Relaxed point defects in BeCdSn2As4 (I-42m)

Each is one defect in a periodic cell, named by the atoms that it adds and removes. Nearby atoms may have rearranged, and its site needn't be the most stable one. Unless it was free, the lattice is the bulk crystal's, which may come from another functional.

Cd in place of one Sn atom (As24Be6Cd7Sn11, charge -1, atomic moments summing to 0.6 μB), relaxed in r2SCAN+rVV10:
48
Lattice="2.9395 -8.8184 -5.7183 2.9395 8.8184 -5.7183 8.8184 -2.9395 5.7183" pbc="T T T"
Sn 5.876 -2.939 -8.583
Cd 5.876 2.921 -8.592
As 4.255 -4.238 -6.98
As 7.483 -1.598 -6.997
As 4.218 1.657 -7.01
Cd 5.855 -5.903 -5.698
Be 8.798 -2.933 -5.722
Cd 5.824 0.034 -5.743
As 4.243 -7.526 -4.486
As 7.482 -4.251 -4.452
As 10.131 -1.61 -4.461
As 7.506 1.617 -4.466
As 4.252 4.252 -4.461
As 13.375 -4.251 -4.446
As 4.269 -1.623 -4.431
Sn 5.836 -8.803 -2.906
Sn 8.798 -5.872 -2.859
Sn 8.827 0.008 -2.86
Sn 5.88 2.932 -2.879
Sn 5.873 -2.96 -2.812
Sn 11.77 -2.905 -2.84
Sn 2.945 -0.012 -2.839
Sn 8.826 5.877 -2.841
As 7.152 -7.183 -1.295
As 4.595 -4.605 -1.306
As 10.423 -4.54 -1.301
As 1.349 -1.365 -1.264
As 7.212 -1.302 -1.272
As 4.577 1.326 -1.272
As 10.463 1.319 -1.285
As 7.186 4.557 -1.274
As 10.426 -10.453 -1.239
Cd 8.809 -8.777 0.008
Be 11.725 -5.856 0.002
Be 5.893 -5.837 0.041
Cd 3.011 -2.987 -0.012
Cd 8.818 -2.938 0.014
Be 0.038 -0.032 -0.012
Be 5.882 -0.004 0.015
Be 11.728 -0.049 0.028
Cd 8.83 2.937 -0.002
As 10.445 -7.189 1.221
As 7.22 -4.561 1.311
As 4.57 -1.33 1.289
As 10.413 -1.321 1.322
As 7.2 1.323 1.288
Sn 8.882 -5.911 2.828
Sn 8.799 -0.002 2.9

Sn in place of one Be atom (As24Be5Cd6Sn13, charge +2), loosely relaxed in r2SCAN+rVV10:
48
Lattice="2.9395 -8.8184 -5.7183 2.9395 8.8184 -5.7183 8.8184 -2.9395 5.7183" pbc="T T T"
Sn 5.88 0 -11.434
Sn 5.935 -3.001 -8.481
Sn 8.91 -0.045 -8.476
Sn 5.848 3.02 -8.467
As 4.234 -4.286 -6.968
As 7.514 -1.612 -6.938
As 4.265 1.625 -6.94
Cd 5.959 -5.828 -5.789
Be 8.824 -2.946 -5.704
Cd 5.898 0.01 -5.695
Cd 11.708 0.039 -5.605
Cd 5.905 5.833 -5.619
As 4.282 -1.643 -4.482
As 7.518 -4.247 -4.429
As 10.124 -1.632 -4.42
As 7.512 1.627 -4.447
As 4.241 4.244 -4.428
As 13.196 -4.437 -4.258
As 4.44 -7.33 -4.237
Sn 3.016 0.05 -2.962
Sn 11.698 2.877 -2.957
Sn 8.822 -5.877 -2.861
Sn 5.885 -2.934 -2.868
Sn 8.797 0.001 -2.856
Sn 5.894 2.931 -2.874
Sn 8.751 5.826 -2.949
Sn 11.683 -2.895 -2.759
As 10.267 -10.271 -1.459
As 1.48 -1.479 -1.472
As 7.183 -1.314 -1.279
As 4.57 1.316 -1.295
As 10.444 1.315 -1.291
As 7.176 4.584 -1.29
As 7.231 -7.174 -1.238
As 10.407 -4.577 -1.235
As 4.587 -4.519 -1.237
Cd 8.751 2.893 -0.125
Be 5.865 -5.891 -0.025
Be 11.754 -5.877 -0.014
Cd 8.793 -2.928 -0.021
Be 5.871 -0.005 -0.034
Be 11.75 0.016 -0.014
As 7.183 -4.563 1.219
As 10.433 -1.32 1.218
As 7.159 1.333 1.236
As 10.475 -7.216 1.266
As 4.545 -1.29 1.251
Sn 8.86 0.069 2.753

Sn in place of one Be atom (As24Be5Cd6Sn13, charge +1, atomic moments summing to 0.6 μB), loosely relaxed in r2SCAN+rVV10:
48
Lattice="2.9395 -8.8184 -5.7183 2.9395 8.8184 -5.7183 8.8184 -2.9395 5.7183" pbc="T T T"
Sn 5.931 -3.019 -8.481
Sn 8.899 -0.064 -8.497
Sn 5.831 3.003 -8.488
As 4.223 -4.299 -6.966
As 7.512 -1.626 -6.936
As 4.254 1.621 -6.933
Cd 5.967 -5.823 -5.782
Sn 2.951 -8.804 -5.721
Be 8.836 -2.937 -5.693
Cd 5.924 0.03 -5.692
Cd 11.727 0.045 -5.604
Cd 5.907 5.849 -5.62
As 4.3 -1.636 -4.49
As 7.528 -4.237 -4.421
As 10.131 -1.617 -4.409
As 7.535 1.644 -4.431
As 4.254 4.248 -4.416
As 4.448 -7.324 -4.231
As 13.219 -4.412 -4.236
Sn 3.008 0.034 -2.971
Sn 11.682 2.857 -2.987
Sn 8.731 5.812 -2.976
Sn 8.805 -5.892 -2.86
Sn 5.868 -2.949 -2.869
Sn 8.793 -0.001 -2.853
Sn 5.89 2.922 -2.873
Sn 11.669 -2.898 -2.759
As 10.253 -10.288 -1.474
As 1.459 -1.492 -1.487
As 7.171 -1.322 -1.282
As 4.559 1.304 -1.298
As 10.44 1.315 -1.283
As 7.173 4.58 -1.285
As 7.215 -7.194 -1.24
As 10.395 -4.588 -1.234
As 4.566 -4.536 -1.242
Cd 8.777 2.922 -0.105
Be 5.876 -5.88 -0.026
Be 11.762 -5.872 -0.014
Cd 8.801 -2.917 -0.015
Be 5.874 0.002 -0.032
Be 11.758 0.028 -0.005
As 7.19 -4.554 1.224
As 10.443 -1.307 1.227
As 7.162 1.35 1.231
As 10.491 -7.208 1.27
As 4.553 -1.28 1.251
Sn 8.843 0.064 2.747

Sn in place of one Cd atom (As24Be6Cd5Sn13, charge +2), relaxed in r2SCAN+rVV10:
48
Lattice="2.9395 -8.8184 -5.7183 2.9395 8.8184 -5.7183 8.8184 -2.9395 5.7183" pbc="T T T"
Sn 5.821 -2.958 -8.613
As 4.255 -4.275 -7.003
As 7.495 -1.609 -7.019
As 4.267 1.617 -7.02
Cd 5.882 -5.859 -5.716
Be 8.816 -2.921 -5.67
Sn 5.879 0.001 -5.706
Be 2.933 2.912 -5.675
As 4.258 -7.502 -4.474
As 13.381 -4.261 -4.487
As 7.512 -4.263 -4.438
As 4.258 -1.626 -4.415
As 10.173 -1.595 -4.445
As 7.5 1.62 -4.41
As 4.256 4.264 -4.447
Sn 5.907 -8.765 -2.895
Sn 2.998 -5.853 -2.902
Sn 8.832 -5.89 -2.863
Sn 11.743 -3.002 -2.896
Sn 5.941 -2.958 -2.828
Sn 8.846 -0.054 -2.809
Sn 2.914 0.049 -2.826
Sn 5.825 2.964 -2.817
Sn 8.811 5.881 -2.847
As 10.437 -10.437 -1.276
As 7.211 -7.197 -1.269
As 10.421 -4.552 -1.268
As 4.547 -4.535 -1.272
As 1.318 -1.328 -1.283
As 10.467 1.302 -1.27
As 7.175 4.584 -1.262
As 7.195 -1.32 -1.233
As 4.554 1.32 -1.246
Be 5.859 -5.892 -0.068
Be 11.772 -5.869 -0.069
Cd 8.864 -8.788 -0.008
Cd 8.778 -2.985 0.032
Cd 2.93 -2.925 0.002
Be 5.863 -0.004 0.01
Cd 8.807 2.925 -0.013
As 10.475 -7.161 1.277
As 7.137 -4.609 1.294
As 4.551 -1.332 1.281
As 10.412 -1.344 1.268
As 7.192 1.313 1.264
Sn 8.801 -0.01 2.845
Sn 8.816 -5.883 2.85
Be 8.82 -2.937 5.68
